Relaxed surfaces of LaNi3PdGa (P2/m)

Miller indices refer to the conventional cell with roughly a = 4.9 Å, b = 4.1 Å, c = 5.2 Å, beta = 116.4°. A slab's termination, or an adsorbate's site, needn't be the most stable one. Unless it was free, the lattice is the bulk crystal's, which may come from another functional.

A (010) slab (3 Ga, 3 La, 9 Ni and 3 Pd atoms), relaxed in RPBE with the first 9 atoms held:
18
Lattice="4.9886 0 0 -2.3426 4.7385 0 0 0 26.0343" pbc="T T F"
Ga 1.323 2.369 6.534
Pd 2.494 0 6.677
Ni -1.171 2.369 6.661
La 0 0 8.556
Ni 2.588 1.792 8.662
Ni 0.058 2.947 8.662
Pd 2.494 0 10.728
Ni -1.171 2.369 10.728
Ga 1.323 2.369 10.728
La 0 0 12.787
Ni 2.604 1.762 12.801
Ni 0.042 2.976 12.801
Ga 1.323 2.369 14.83
Ni -1.171 2.369 14.871
Pd 2.494 0 14.955
Ni 2.554 2.003 16.917
Ni 0.092 2.736 16.917
La 0 0 17.029

A (010) slab with O added as an adsorbate (9 Ga, 9 La, 27 Ni, 1 O and 9 Pd atoms), relaxed in RPBE with the first 27 atoms held:
55
Lattice="-7.3313 4.7385 0 -7.6346 -4.7385 0 0 0 26.0343" pbc="T T F"
Ga -6.312 -2.369 6.534
Ga -8.654 2.369 6.534
Ga -3.666 2.369 6.534
Ni -8.806 -2.369 6.661
Ni -3.817 -2.369 6.661
Pd -12.472 0 6.677
Pd -7.483 0 6.677
Pd -2.494 0 6.677
Ni -6.16 2.369 6.661
La -9.977 0 8.556
La -4.989 0 8.556
La 0 0 8.556
Ni -10.036 -2.947 8.662
Ni -5.047 -2.947 8.662
Ni -7.576 -1.792 8.662
Ni -7.39 1.792 8.662
Ni -9.919 2.947 8.662
Ni -4.93 2.947 8.662
Ni -8.806 -2.369 10.728
Ga -6.312 -2.369 10.728
Ni -3.817 -2.369 10.728
Pd -12.472 0 10.728
Pd -7.483 0 10.728
Pd -2.494 0 10.728
Ga -8.654 2.369 10.728
Ni -6.16 2.369 10.728
Ga -3.666 2.369 10.728
Ni -10.024 -2.968 12.805
Ni -5.037 -2.975 12.801
Ni -7.595 -1.79 12.791
La -9.985 0.004 12.809
La -4.981 -0.004 12.809
La 0 0 12.805
Ni -7.371 1.79 12.791
Ni -9.929 2.975 12.801
Ni -4.942 2.968 12.805
Pd -7.483 0 14.797
Ga -3.666 2.369 14.84
Ni -8.787 -2.428 14.875
Ga -6.314 -2.386 14.854
Ni -3.817 -2.369 14.854
Ga -8.652 2.386 14.854
Ni -6.179 2.428 14.875
Pd -12.466 0.004 14.963
Pd -2.5 -0.004 14.963
Ni -10.096 -2.778 16.9
Ni -5.002 -2.796 16.896
Ni -7.54 -1.84 16.884
Ni -7.426 1.84 16.884
Ni -9.964 2.796 16.896
Ni -4.87 2.778 16.9
La 0 0 16.993
La -9.742 0.002 17.284
La -5.224 -0.002 17.284
O -7.483 0 17.907

A (010) slab with O added as an adsorbate (9 Ga, 9 La, 27 Ni, 1 O and 9 Pd atoms), relaxed in RPBE with the first 27 atoms held:
55
Lattice="-7.3313 4.7385 0 -7.6346 -4.7385 0 0 0 26.0343" pbc="T T F"
Ga -6.312 -2.369 6.534
Ga -8.654 2.369 6.534
Ga -3.666 2.369 6.534
Ni -8.806 -2.369 6.661
Ni -3.817 -2.369 6.661
Pd -12.472 0 6.677
Pd -7.483 0 6.677
Pd -2.494 0 6.677
Ni -6.16 2.369 6.661
La -9.977 0 8.556
La -4.989 0 8.556
La 0 0 8.556
Ni -10.036 -2.947 8.662
Ni -5.047 -2.947 8.662
Ni -7.576 -1.792 8.662
Ni -7.39 1.792 8.662
Ni -9.919 2.947 8.662
Ni -4.93 2.947 8.662
Ni -8.806 -2.369 10.728
Ga -6.312 -2.369 10.728
Ni -3.817 -2.369 10.728
Pd -12.472 0 10.728
Pd -7.483 0 10.728
Pd -2.494 0 10.728
Ga -8.654 2.369 10.728
Ni -6.16 2.369 10.728
Ga -3.666 2.369 10.728
Ni -10.021 -2.986 12.797
Ni -5.025 -2.974 12.803
Ni -7.59 -1.767 12.8
La -9.978 -0.004 12.791
La -4.982 -0.005 12.792
Ni -7.371 1.761 12.8
Ni -9.93 2.972 12.804
Ni -4.958 2.972 12.796
La -7.331 4.737 12.816
Ga -6.301 -2.363 14.833
Ga -8.651 2.369 14.837
Ga -3.673 2.358 14.813
Ni -8.817 -2.337 14.864
Pd -12.472 -0.012 14.934
Pd -7.485 -0.008 14.946
Ni -11.151 2.365 14.886
Ni -6.164 2.352 14.87
Pd -2.479 -0.004 14.965
Ni -10.104 -2.758 16.885
Ni -7.541 -1.861 16.899
Ni -7.407 1.882 16.905
Ni -9.865 2.669 16.918
Ni -4.912 2.668 16.909
Ni -5.083 -2.798 16.954
La -10.003 -0.039 17.031
La -4.951 -0.041 17.038
La -14.925 0.016 17.225
O -6.569 -2.954 18.147
